Relaxed structures from a DFT study of an O vacancy near the interface of amorphous ZrO2 on amorphous SiO2

They can include metastable forms and reference structures, such as a clean host or a free molecule. Learned potentials proposed many of the starting structures, and made any amorphous part.

A reaction's end (H2O149Si35Zr40, charge +2), relaxed in r2SCAN:
226
Lattice="11 0 0 0 11 0 0 0 24.5741" pbc="T T T"
O 7.056 3.727 0.1
Zr 8.055 7.389 0.071
Si 8.007 2.401 0.201
Zr 3.281 10.787 0.24
O 0.771 8.704 0.482
O 1.23 3.301 0.551
Zr 4.343 7.601 0.908
O 7.046 1.282 0.951
O 9.327 2.83 1.082
Zr 10.645 4.676 1.154
O 6.26 8.014 1.229
O 1.586 0.313 1.287
Zr 10.785 10.354 1.259
O 8.741 5.877 1.44
O 9.043 8.755 1.377
Zr 7.262 10.109 1.481
O 3.972 0.886 1.892
O 9.066 0.169 2.022
O 3.334 9.244 1.959
Zr 2.256 2.172 2.092
O 0.645 5.962 2.317
O 4.197 3.368 2.508
O 3.462 6.697 2.51
Zr 5.689 1.967 2.722
O 0.247 1.65 3.012
O 7.404 3.046 2.999
O 0.222 9.175 2.971
O 5.831 10.805 2.958
Zr 9.283 1.944 3.131
Zr 7.882 5.029 3.111
O 9.827 4.198 3.239
Zr 1.701 7.728 3.236
O 7.54 9.146 3.306
O 1.708 3.646 3.449
Zr 9.36 8.318 3.401
Zr 3.717 10.484 3.551
Zr 3.923 5.042 3.696
O 5.948 5.476 3.651
O 2.599 1.086 3.994
O 8.334 6.664 4.309
O 8.192 0.639 4.403
Zr 0.375 5.092 4.371
O 10.936 7.2 4.476
O 2.723 8.818 4.594
O 5.407 1.716 4.686
O 2.202 6.049 4.679
Zr 6.71 10.13 4.881
Zr 1.139 2.07 5.026
O 9.986 2.393 5.248
O 9.231 9.139 5.334
O 4.703 10.209 5.282
O 3.853 3.878 5.41
O 7.601 4.417 5.528
O 6.185 8.203 5.518
O 0.277 0.22 5.638
Zr 6.555 6.224 5.656
O 4.5 6.297 5.654
O 1.231 3.929 5.904
Zr 9.209 0.425 6.131
O 10.166 5.378 6.08
Zr 4.176 8.386 6.222
Zr 9.833 7.397 6.276
Zr 4.46 2.176 6.387
Zr 9.064 3.694 6.628
O 2.404 1.604 6.722
Zr 2.76 5.181 6.668
O 7.316 10.692 6.769
O 8.066 6.79 7.131
Zr 0.924 10.19 7.179
O 8.406 1.884 7.284
O 0.45 8.137 7.266
O 2.819 9.658 7.46
O 4.879 0.55 7.636
O 3.224 7.011 7.594
O 5.905 2.876 7.703
O 9.907 10.383 7.826
O 5.123 8.746 8.015
O 3.401 3.709 8.056
O 1.203 5.585 8.116
O 0.065 3.042 8.23
Zr 6.782 0.985 8.312
O 5.793 5.758 8.256
Zr 1.868 2.259 8.639
O 8.857 4.29 8.598
O 1.036 0.387 8.8
Zr 1.717 7.464 8.867
Zr 7.753 6.024 9.015
Zr 3.997 10.374 9.074
Zr 5.11 3.995 9.365
Zr 10.855 4.671 9.409
Zr 4.92 7.384 9.467
O 3.408 1.339 9.686
O 9.684 6.494 9.672
O 6.074 10.453 9.707
O 8.441 1.079 9.773
O 3.212 8.527 9.823
O 0.46 8.959 9.84
Zr 10.162 10.823 9.814
O 6.974 7.595 9.993
O 3.779 5.806 10.077
O 6.003 2.207 10.215
O 6.905 4.617 10.338
O 1.416 3.609 10.491
O 1.109 6.327 10.607
Zr 8.02 2.899 10.703
O 9.088 9.312 10.881
Zr 10.48 7.76 11.038
O 9.845 3.793 11.098
Zr 7.041 9.416 11.106
O 10.905 1.009 11.173
O 4.033 3.671 11.206
O 5.145 8.338 11.489
O 3.917 10.607 11.485
Zr 4.255 1.687 11.577
Zr 2.599 5.095 11.579
Zr 0.262 2.667 12.11
H 8.914 6.583 12.34
Si 4.176 9.295 12.383
O 7.16 10.929 12.356
O 2.413 1.934 12.531
O 7.967 2.407 12.601
O 0.243 7.618 12.827
O 5.487 1.835 13.179
O 1.055 4.387 13.24
O 3.575 5.864 13.213
O 7.279 8.18 13.209
O 2.891 8.657 13.151
Si 7.01 1.26 13.255
Si 8.364 7.039 13.645
O 5.158 9.706 13.653
Si 1.904 1.441 14.015
O 0.358 1.87 13.964
H 5.142 3.907 14.033
O 2.092 10.872 14.167
O 7.686 5.774 14.381
Si 0.05 7.541 14.415
Si 6.17 8.687 14.361
O 9.696 4.165 14.482
Si 2.309 9.341 14.524
Si 4.321 6.098 14.582
O 9.44 7.726 14.623
Si 0.299 4.564 14.698
O 5.42 7.277 14.674
O 7.45 0.934 14.774
O 5.075 4.499 14.812
O 0.478 6.135 15.041
O 2.846 2.191 15.087
O 0.926 8.714 15.06
Si 8.445 4.708 15.369
O 7.063 9.403 15.496
O 3.376 9.19 15.726
O 7.254 3.72 15.937
Si 7.694 10.87 15.948
O 3.527 6.185 15.979
O 0.732 3.828 16.062
Si 5.681 3.777 16.296
O 9.249 10.919 16.412
O 4.968 2.362 16.516
Si 3.388 1.936 16.587
O 9.12 5.419 16.631
O 3.067 0.436 17.028
O 0.344 1.398 17.09
Si 3.385 9.873 17.194
O 6.897 0.296 17.279
Si 0.924 2.906 17.371
O 5.137 4.787 17.414
Si 4.24 6.167 17.453
O 2.536 2.866 17.599
Si 10.02 0.637 17.659
O 5.336 7.319 17.682
O 4.832 9.831 17.814
Si 8.955 5.704 18.21
O 2.419 9.022 18.156
O 9.172 1.802 18.439
O 7.632 6.532 18.433
Si 6.198 10.372 18.388
O 3.115 6.426 18.574
O 0.196 3.442 18.717
O 10.223 6.551 18.701
O 7.043 9.035 18.746
Si 6.475 7.523 18.83
O 10.328 10.526 18.791
O 8.742 4.319 18.994
Si 9.714 3.077 19.298
Si 2.625 7.847 19.26
O 5.954 0.245 19.702
O 1.23 7.596 19.954
Si 10.688 7.223 20.09
O 5.943 7.129 20.306
Si 9.864 10.184 20.312
O 3.68 8.361 20.386
O 9.871 8.576 20.451
O 8.386 10.734 20.661
Si 6.988 0.505 20.904
O 9.677 2.839 20.908
O 7.2 2.09 20.999
O 10.493 6.14 21.285
Si 4.744 7.554 21.314
O 10.904 10.915 21.322
Si 8.347 2.846 21.847
O 3.957 6.274 21.905
O 7.805 4.321 22.212
O 6.268 10.996 22.25
O 5.397 8.503 22.472
Si 0.423 0.351 22.78
O 0.997 1.884 22.782
Si 10.701 6.589 22.831
O 1.074 7.507 22.762
O 5.2 4.21 22.894
O 2.592 4.121 22.957
Si 3.878 5.138 23.076
O 1.711 10.294 23.118
Si 6.107 9.751 23.232
O 8.522 2.05 23.264
O 9.463 7.484 23.302
Si 6.688 4.631 23.356
Si 1.975 2.815 23.7
O 6.762 6.176 23.739
Si 1.601 8.688 23.696
O 10.812 5.368 23.894
O 10.41 0.054 23.976
O 7.504 9.382 23.969
O 3.183 8.645 24.059
O 3.107 1.81 24.297
O 3.913 5.921 24.487
O 5.258 10.242 24.549

A reaction's end (H2O149Si35Zr40, charge +2), relaxed in r2SCAN:
226
Lattice="11 0 0 0 11 0 0 0 24.5741" pbc="T T T"
O 6.954 3.735 0.067
Zr 8.002 7.402 0.05
Si 7.934 2.428 0.152
Zr 3.227 10.837 0.177
O 0.67 8.749 0.441
O 1.162 3.307 0.538
O 6.994 1.307 0.931
Zr 4.302 7.66 0.861
O 9.264 2.859 1.018
Zr 10.603 4.71 1.122
O 1.562 0.343 1.248
O 6.222 8.05 1.224
Zr 10.744 10.409 1.24
O 8.711 5.905 1.424
O 8.995 8.782 1.354
Zr 7.224 10.127 1.46
O 3.948 0.926 1.834
O 3.268 9.264 1.942
O 9.018 0.203 2.006
Zr 2.232 2.2 2.05
O 0.651 5.981 2.278
O 4.191 3.416 2.487
O 3.476 6.746 2.496
Zr 5.675 2.009 2.658
O 0.209 9.22 2.934
O 5.802 10.838 2.929
O 0.222 1.66 2.962
O 7.384 3.089 2.974
Zr 9.261 1.98 3.09
Zr 7.881 5.074 3.119
O 9.824 4.221 3.201
Zr 1.701 7.777 3.191
O 7.529 9.204 3.307
O 1.677 3.644 3.433
Zr 9.347 8.366 3.375
Zr 3.711 10.514 3.504
Zr 3.97 5.106 3.678
O 5.967 5.537 3.654
O 2.6 1.116 3.947
Zr 0.402 5.12 4.321
O 8.357 6.718 4.299
O 8.197 0.694 4.4
O 10.97 7.243 4.419
O 5.452 1.732 4.645
O 2.716 8.854 4.575
O 2.225 6.068 4.66
Zr 6.701 10.201 4.867
Zr 1.147 2.108 4.979
O 10.001 2.438 5.215
O 9.274 9.19 5.311
O 4.687 10.259 5.259
O 3.868 3.889 5.377
O 7.616 4.473 5.5
O 6.191 8.25 5.49
O 0.287 0.27 5.586
O 4.52 6.322 5.625
Zr 6.588 6.283 5.71
O 1.246 3.938 5.905
O 10.195 5.418 5.992
Zr 9.234 0.47 6.119
Zr 9.905 7.454 6.221
Zr 4.18 8.419 6.174
Zr 4.522 2.194 6.33
Zr 9.093 3.753 6.566
Zr 2.792 5.206 6.637
O 2.434 1.571 6.681
O 7.356 10.737 6.755
O 8.167 6.886 7.115
Zr 0.993 10.289 7.133
O 0.487 8.238 7.24
O 8.484 1.938 7.313
O 2.839 9.62 7.478
O 4.917 0.605 7.644
O 5.979 2.904 7.62
O 3.331 7.015 7.601
O 9.996 10.46 7.83
O 5.188 8.837 7.931
O 3.471 3.743 8.027
O 1.229 5.679 8.063
O 5.966 5.808 8.124
Zr 6.844 1.015 8.322
O 0.215 3.051 8.391
O 9.082 4.446 8.485
Zr 1.999 2.257 8.578
O 1.158 0.378 8.818
Zr 1.787 7.586 8.791
Zr 7.894 6.069 8.985
Zr 4.058 10.42 9.083
Zr 5.266 4.001 9.294
Zr 0.002 4.739 9.444
Zr 5.058 7.466 9.35
O 3.484 1.404 9.698
O 6.136 10.471 9.707
O 8.518 1.037 9.797
O 9.797 6.544 9.795
O 3.317 8.541 9.792
Zr 10.274 10.801 9.831
O 7.08 7.648 9.92
O 0.561 8.989 9.925
O 4.057 5.814 9.998
O 6.124 2.224 10.135
O 7.062 4.606 10.227
O 1.308 6.432 10.539
Zr 8.1 2.844 10.746
O 1.526 3.772 10.665
O 9.222 9.272 10.935
O 9.908 3.809 11.094
Zr 10.637 7.728 11.133
Zr 7.149 9.423 11.102
O 10.959 1.064 11.173
O 4.197 3.701 11.151
O 5.213 8.374 11.397
O 3.943 10.639 11.406
Zr 2.893 5.224 11.463
Zr 4.247 1.732 11.621
Zr 0.337 2.698 12.107
H 8.863 6.59 12.176
Si 4.207 9.307 12.28
O 7.358 10.858 12.408
O 2.445 2.028 12.611
O 8.001 2.379 12.628
O 0.334 6.943 12.912
O 2.857 8.703 12.973
O 5.536 1.626 13.09
O 7.226 8.134 13.101
H 0.624 5.382 13.236
Si 7.082 1.19 13.276
O 3.459 5.891 13.276
Si 8.322 6.998 13.499
O 0.713 4.449 13.594
O 5.147 9.686 13.581
O 0.349 1.912 13.966
Si 1.884 1.455 14.066
O 2.07 10.876 14.103
O 7.715 5.712 14.233
Si 6.143 8.637 14.29
Si 0.005 7.395 14.441
O 9.425 7.767 14.389
Si 2.283 9.324 14.381
Si 4.315 6.018 14.649
O 5.393 7.256 14.615
O 7.458 0.926 14.818
O 0.865 8.685 14.797
O 5.011 4.565 14.877
O 9.544 4.089 15.076
O 2.746 2.172 15.197
Si 0.092 4.542 15.174
O 0.254 6.143 15.422
O 7.078 9.353 15.391
Si 8.207 4.866 15.552
O 3.289 9.104 15.612
Si 7.696 10.791 15.928
O 7.106 3.846 16.123
O 3.526 6.312 16.051
Si 5.492 3.819 16.247
O 4.988 2.296 16.438
O 0.774 3.788 16.385
O 9.257 10.829 16.38
Si 3.451 1.847 16.617
O 8.591 5.955 16.679
O 3.238 0.313 16.968
O 0.383 1.248 17.129
Si 3.418 9.741 17.093
O 6.894 0.116 17.282
O 4.824 4.589 17.514
Si 4.236 6.104 17.514
Si 10.013 0.522 17.648
Si 1.01 2.698 17.573
O 5.581 6.979 17.743
O 4.883 9.498 17.658
O 2.612 2.639 17.751
O 2.396 9.037 18.112
Si 8.915 5.782 18.256
Si 6.176 10.143 18.334
O 9.168 1.684 18.425
O 8.986 4.221 18.579
O 10.248 6.592 18.638
O 3.178 6.531 18.654
O 7.069 8.86 18.768
O 10.268 10.4 18.783
O 0.314 3.125 18.963
Si 6.511 7.355 19.014
O 7.737 6.358 19.153
Si 9.72 2.972 19.253
Si 2.592 7.925 19.278
O 5.838 0.033 19.629
O 1.183 7.667 19.939
Si 10.658 7.236 20.063
Si 9.769 10.145 20.307
O 5.77 7.161 20.424
O 3.566 8.493 20.459
O 9.803 8.545 20.501
O 8.281 10.692 20.622
Si 6.851 0.415 20.823
O 9.459 2.884 20.846
O 7.02 2.011 20.917
O 10.48 6.126 21.241
O 10.775 10.946 21.304
Si 4.573 7.616 21.384
Si 8.131 2.821 21.769
O 3.747 6.343 21.931
O 7.582 4.293 22.132
O 6.142 10.939 22.192
O 5.269 8.473 22.594
Si 0.321 0.389 22.749
O 0.895 1.921 22.745
O 0.998 7.546 22.736
Si 10.647 6.595 22.786
O 2.452 4.173 22.946
O 5.045 4.273 22.91
Si 3.724 5.197 23.084
O 1.614 10.338 23.076
O 8.37 2.055 23.198
Si 6.033 9.748 23.241
Si 6.552 4.649 23.339
O 9.383 7.456 23.257
Si 1.876 2.842 23.664
Si 1.509 8.738 23.663
O 6.688 6.184 23.753
O 10.772 5.386 23.863
O 7.451 9.402 23.945
O 10.329 0.113 23.969
O 3.088 8.713 24.045
O 3.037 1.848 24.232
O 3.784 5.976 24.498
O 5.21 10.262 24.567

A reaction's end (H2O149Si35Zr40, charge +2), relaxed in r2SCAN:
226
Lattice="11 0 0 0 11 0 0 0 24.5741" pbc="T T T"
Zr 8.068 7.377 0.04
O 7.054 3.696 0.132
Si 8.01 2.362 0.197
Zr 3.269 10.769 0.224
O 0.754 8.67 0.44
O 1.238 3.28 0.552
O 7.048 1.239 0.941
Zr 4.354 7.597 0.898
O 9.339 2.8 1.062
Zr 10.658 4.673 1.125
Zr 10.784 10.301 1.23
O 1.577 0.282 1.29
O 8.768 5.794 1.314
O 6.279 7.997 1.251
O 9.043 8.706 1.396
Zr 7.276 10.073 1.489
O 3.961 0.853 1.879
O 9.092 0.151 2.019
O 3.315 9.206 1.965
Zr 2.255 2.152 2.091
O 0.617 5.975 2.332
O 4.194 3.327 2.469
O 3.464 6.671 2.492
Zr 5.695 1.933 2.669
O 5.833 10.784 2.931
O 0.288 1.678 3.03
O 7.418 2.991 2.97
Zr 7.864 4.977 2.961
O 0.245 9.142 2.96
Zr 9.317 1.928 3.122
O 9.82 4.194 3.216
Zr 1.736 7.712 3.236
O 7.599 9.196 3.349
Zr 9.394 8.313 3.446
O 1.763 3.674 3.451
O 5.923 5.443 3.541
Zr 3.704 10.466 3.546
Zr 3.88 4.988 3.66
O 2.635 1.104 4.012
O 8.302 6.629 4.124
O 8.254 0.633 4.423
Zr 0.364 5.101 4.37
O 10.95 7.199 4.549
O 2.725 8.815 4.6
O 5.47 1.694 4.655
O 2.214 6.046 4.666
Zr 6.708 10.188 4.877
Zr 1.169 2.093 5.047
O 10.02 2.406 5.239
O 4.701 10.23 5.263
O 3.88 3.896 5.413
O 9.309 9.09 5.405
O 7.546 4.415 5.462
Zr 6.579 6.276 5.453
O 6.195 8.253 5.464
O 0.334 0.227 5.665
O 4.54 6.31 5.675
O 1.248 3.964 5.918
Zr 9.275 0.412 6.149
O 10.152 5.372 6.078
Zr 4.198 8.398 6.236
Zr 4.491 2.166 6.325
Zr 9.904 7.391 6.385
Zr 8.999 3.701 6.55
O 2.444 1.649 6.723
Zr 2.776 5.218 6.687
O 7.38 10.659 6.77
O 8.009 6.755 7.05
Zr 1.009 10.142 7.173
O 8.445 1.873 7.274
O 2.935 9.778 7.342
O 0.5 8.128 7.407
O 4.943 0.565 7.586
O 5.953 2.859 7.649
O 3.138 7.07 7.588
O 9.99 10.404 7.865
O 5.148 8.716 8.026
O 3.407 3.751 8.062
O 1.218 5.553 8.234
Zr 6.84 0.954 8.282
O 0.061 2.961 8.257
O 5.647 5.75 8.423
O 8.873 4.327 8.495
Zr 1.892 2.265 8.645
O 1.198 0.288 8.843
Zr 7.673 5.997 8.933
Zr 4 10.46 9.032
Zr 1.765 7.369 9.116
Zr 5.154 3.866 9.301
Zr 10.808 4.613 9.375
O 9.647 6.549 9.508
Zr 4.885 7.424 9.502
O 3.496 1.447 9.655
O 6.095 10.451 9.659
O 8.474 1.002 9.772
O 3.202 8.688 9.777
Zr 10.245 10.766 9.844
O 6.982 7.558 10.004
O 0.445 8.845 10.055
O 6.036 2.144 10.198
O 6.954 4.507 10.23
O 3.379 6.143 10.152
O 1.387 3.603 10.498
Zr 8.016 2.798 10.719
O 9.069 9.287 10.845
O 0.881 6.292 10.875
Zr 10.28 7.619 11.029
O 10.912 1.047 11.148
O 4.079 3.791 11.117
O 9.794 3.809 11.078
Zr 7.047 9.451 11.062
O 3.972 10.69 11.439
O 5.18 8.387 11.476
Zr 4.229 1.776 11.605
Zr 2.575 5.099 11.68
H 7.928 6.154 11.784
H 8.489 5.698 11.975
Zr 0.226 2.709 12.106
Si 4.201 9.369 12.33
O 7.248 10.874 12.386
O 2.394 2.049 12.522
O 7.966 2.368 12.618
O 2.868 8.713 12.982
O 5.481 1.69 13.113
O 3.497 5.933 13.245
O 9.918 7.278 13.162
Si 7.016 1.209 13.267
O 1.014 4.414 13.272
O 7.395 8.243 13.343
O 5.135 9.739 13.641
O 0.328 1.869 13.938
Si 1.887 1.499 13.997
Si 8.482 7.313 14.097
O 2.136 10.928 14.052
Si 2.254 9.377 14.339
Si 6.128 8.715 14.381
O 9.684 4.151 14.496
O 7.837 5.911 14.494
O 0.765 8.776 14.51
Si 4.343 6.041 14.61
O 5.379 7.322 14.639
Si 0.269 4.573 14.732
Si 10.793 7.552 14.655
O 7.416 0.947 14.802
O 5.113 4.621 14.809
O 2.782 2.247 15.085
O 0.452 6.178 15.052
O 9.36 7.907 15.349
Si 8.446 4.692 15.421
O 6.985 9.45 15.539
O 3.127 9.141 15.661
O 7.227 3.763 15.944
O 3.478 6.251 15.977
Si 7.668 10.898 15.985
O 0.732 3.865 16.093
Si 5.604 3.87 16.17
O 4.95 2.405 16.441
O 9.24 10.948 16.396
Si 3.392 1.968 16.558
O 9.21 5.293 16.695
O 3.05 0.444 16.937
O 0.322 1.419 17.092
Si 3.345 9.877 17.098
O 6.939 0.317 17.353
Si 0.922 2.916 17.393
O 5.064 4.762 17.431
Si 4.177 6.135 17.447
O 2.53 2.85 17.612
O 4.859 9.84 17.558
Si 9.986 0.675 17.655
O 5.259 7.302 17.726
Si 8.959 5.707 18.231
O 2.464 9.055 18.16
O 7.615 6.534 18.323
Si 6.139 10.344 18.349
O 9.145 1.854 18.419
O 3.041 6.414 18.569
O 0.189 3.447 18.743
O 10.208 6.606 18.689
O 6.963 9.008 18.748
Si 6.444 7.478 18.811
O 10.28 10.557 18.787
O 8.756 4.377 19.108
Si 2.63 7.854 19.247
Si 9.7 3.095 19.319
O 5.839 0.174 19.69
O 1.216 7.691 19.942
Si 10.687 7.263 20.078
O 5.981 7.064 20.311
Si 9.808 10.198 20.301
O 3.716 8.324 20.369
O 9.835 8.592 20.456
O 8.315 10.726 20.625
Si 6.9 0.469 20.869
O 9.633 2.779 20.917
O 7.128 2.054 20.986
O 10.514 6.149 21.251
Si 4.769 7.503 21.298
O 10.843 10.927 21.32
Si 8.291 2.792 21.833
O 3.968 6.232 21.891
O 7.775 4.272 22.225
O 6.216 10.956 22.237
O 5.408 8.445 22.479
O 1.102 7.487 22.728
Si 0.399 0.343 22.767
O 0.979 1.873 22.779
Si 10.733 6.565 22.802
O 5.186 4.175 22.94
O 2.586 4.103 22.957
Si 3.871 5.119 23.078
O 1.69 10.282 23.093
Si 6.095 9.713 23.227
O 8.474 1.998 23.253
O 9.49 7.448 23.292
Si 6.678 4.597 23.381
Si 1.969 2.795 23.691
Si 1.602 8.674 23.664
O 6.758 6.145 23.759
O 10.869 5.343 23.861
O 10.397 0.042 23.973
O 7.505 9.365 23.959
O 3.178 8.645 24.05
O 3.099 1.78 24.277
O 3.898 5.926 24.478
O 5.246 10.187 24.553

A reaction's end (H2O149Si35Zr40, charge +2), relaxed in r2SCAN:
226
Lattice="11 0 0 0 11 0 0 0 24.5741" pbc="T T T"
O 5.289 10.195 0.002
Si 8.018 2.406 0.23
O 7.109 3.802 0.227
Zr 3.305 10.753 0.247
O 0.785 8.691 0.399
O 1.296 3.267 0.522
Zr 4.4 7.584 0.914
O 7.043 1.295 0.955
O 9.35 2.833 1.081
Zr 10.746 4.674 1.061
O 8.886 5.854 1.145
O 6.324 8.005 1.232
Zr 10.804 10.32 1.201
O 1.606 0.286 1.289
O 9.072 8.743 1.332
Zr 7.279 10.085 1.473
O 3.994 0.84 1.904
O 9.1 0.169 1.988
O 3.349 9.203 1.969
Zr 2.294 2.147 2.087
O 0.681 5.964 2.266
O 4.208 3.307 2.476
O 3.506 6.671 2.513
Zr 5.709 1.93 2.722
Zr 7.869 4.97 2.654
O 0.252 9.14 2.912
O 5.872 10.78 2.948
O 0.293 1.69 3.017
O 7.44 3.01 3.029
Zr 9.318 1.93 3.122
O 9.798 4.236 3.124
Zr 1.753 7.712 3.223
O 7.603 9.139 3.287
O 1.782 3.674 3.421
Zr 9.412 8.271 3.359
O 5.964 5.345 3.482
Zr 3.727 10.455 3.563
Zr 3.875 4.974 3.676
O 2.633 1.083 4.012
O 8.273 6.516 3.959
Zr 0.347 5.091 4.298
O 8.251 0.604 4.411
O 10.953 7.188 4.444
O 2.717 8.811 4.593
O 5.439 1.681 4.685
O 2.196 6.026 4.66
Zr 6.758 10.098 4.861
Zr 1.148 2.073 5.02
O 9.976 2.41 5.208
O 4.747 10.159 5.249
Zr 6.609 6.219 5.312
O 9.261 9.046 5.298
O 3.816 3.831 5.408
O 6.227 8.196 5.493
O 0.292 0.229 5.632
O 4.56 6.249 5.575
O 1.169 3.936 5.888
O 10.052 5.379 5.885
O 7.347 4.461 5.971
Zr 9.249 0.46 6.158
Zr 4.218 8.329 6.228
Zr 9.891 7.389 6.302
Zr 4.448 2.121 6.359
Zr 9.023 3.717 6.595
O 2.401 1.59 6.715
Zr 2.724 5.145 6.664
O 7.383 10.645 6.761
O 8.085 6.911 7.124
Zr 1.002 10.116 7.117
O 8.419 1.898 7.329
O 0.487 8.089 7.322
O 2.914 9.702 7.309
O 3.118 6.98 7.535
O 4.897 0.469 7.577
O 5.881 2.738 7.721
O 9.976 10.361 7.798
O 5.1 8.634 8.031
O 3.373 3.689 8.063
O 1.109 5.511 8.145
Zr 6.789 0.855 8.29
O 0.035 2.888 8.286
O 9.092 4.651 8.373
O 5.582 5.678 8.537
Zr 1.866 2.181 8.647
O 1.19 0.206 8.818
Zr 7.574 5.996 8.886
Zr 1.716 7.309 9.032
Zr 3.945 10.392 9.034
Zr 5.135 3.766 9.346
Zr 10.838 4.537 9.435
Zr 4.816 7.387 9.555
O 3.465 1.385 9.669
O 6.019 10.367 9.688
O 8.417 0.849 9.756
O 3.126 8.631 9.754
Zr 10.192 10.647 9.799
O 0.36 8.746 9.896
O 6.893 7.539 9.977
O 7.07 4.306 10.09
O 3.303 6.086 10.144
O 5.964 2.038 10.287
O 9.206 6.151 10.411
O 1.39 3.485 10.509
O 0.803 6.179 10.69
Zr 7.934 2.575 10.818
O 9.036 9.188 10.863
O 9.739 3.583 11.032
H 8.984 5.42 11.018
O 10.862 0.889 11.138
Zr 7.01 9.382 11.116
O 4.038 3.729 11.158
Zr 10.42 7.672 11.255
O 5.089 8.338 11.508
O 3.856 10.616 11.488
Zr 4.152 1.687 11.649
Zr 2.519 5.039 11.666
Zr 0.211 2.556 12.095
O 7.248 10.95 12.286
Si 4.166 9.335 12.417
O 2.319 1.907 12.58
O 7.82 2.417 12.748
H 9.07 6.625 12.731
O 0.252 7.941 12.962
O 5.374 1.598 13.175
O 0.887 4.346 13.179
O 3.401 5.88 13.233
O 2.932 8.691 13.242
Si 6.927 1.169 13.305
O 7.315 8.233 13.297
O 5.221 9.775 13.607
Si 8.408 7.196 13.929
O 0.241 1.811 13.953
Si 1.793 1.404 14.073
O 1.959 10.833 14.216
O 9.542 4.186 14.45
Si 6.104 8.683 14.392
Si 0.073 7.656 14.548
Si 0.146 4.562 14.643
Si 4.264 6.04 14.586
O 5.292 7.317 14.56
Si 2.38 9.356 14.632
O 7.692 5.985 14.686
O 7.369 0.825 14.8
O 5.036 4.625 14.81
O 9.493 7.964 14.837
O 0.343 6.137 14.932
O 2.711 2.171 15.126
O 1.104 8.62 15.289
Si 8.365 4.706 15.46
O 6.961 9.345 15.595
O 3.516 9.374 15.777
O 0.623 3.831 15.99
O 7.157 3.754 15.971
O 3.422 6.31 15.957
Si 7.602 10.821 16.017
Si 5.542 3.911 16.186
O 4.871 2.466 16.488
O 9.152 10.919 16.484
Si 3.323 2.02 16.617
O 9.187 5.231 16.734
O 3.044 0.531 17.141
O 0.242 1.444 17.099
O 6.778 0.31 17.303
Si 0.822 2.964 17.338
Si 3.378 9.973 17.282
O 5.033 4.848 17.424
Si 4.157 6.225 17.413
O 2.426 2.956 17.588
O 5.249 7.402 17.639
Si 9.933 0.682 17.697
O 2.361 9.071 18.139
O 4.733 9.889 18.074
Si 8.892 5.702 18.243
O 7.551 6.543 18.272
O 9.093 1.851 18.491
Si 6.164 10.405 18.473
O 3.053 6.479 18.566
O 0.092 3.526 18.676
O 10.121 6.627 18.693
Si 6.424 7.547 18.749
O 7.026 9.056 18.746
O 10.261 10.57 18.824
O 8.67 4.396 19.161
Si 2.579 7.895 19.241
Si 9.653 3.133 19.332
O 6 0.301 19.777
O 1.163 7.697 19.912
Si 10.642 7.275 20.063
O 5.923 7.14 20.239
Si 9.848 10.212 20.349
O 3.623 8.354 20.409
O 9.809 8.603 20.489
O 8.406 10.802 20.785
O 9.698 2.857 20.946
Si 7.006 0.582 20.98
O 7.203 2.172 21.054
O 10.537 6.141 21.225
Si 4.749 7.566 21.272
O 10.965 10.901 21.305
Si 8.377 2.892 21.888
O 4.039 6.265 21.92
O 6.253 0.088 22.32
O 7.886 4.37 22.321
O 5.429 8.549 22.404
Si 0.496 0.347 22.748
O 1.08 1.873 22.745
O 1.185 7.488 22.691
Si 10.821 6.561 22.759
O 2.679 4.094 22.946
O 5.272 4.195 22.955
Si 3.943 5.131 23.084
O 1.779 10.286 23.095
O 9.588 7.462 23.25
Si 6.112 9.776 23.213
O 8.505 2.068 23.296
Si 6.735 4.67 23.427
Si 1.665 8.671 23.645
Si 2.057 2.787 23.675
O 10.978 5.333 23.798
O 6.753 6.223 23.771
O 10.468 0.077 23.94
O 7.534 9.412 23.916
O 3.234 8.625 24.061
O 3.167 1.769 24.291
O 3.947 5.907 24.502
Zr 8.134 7.458 24.515
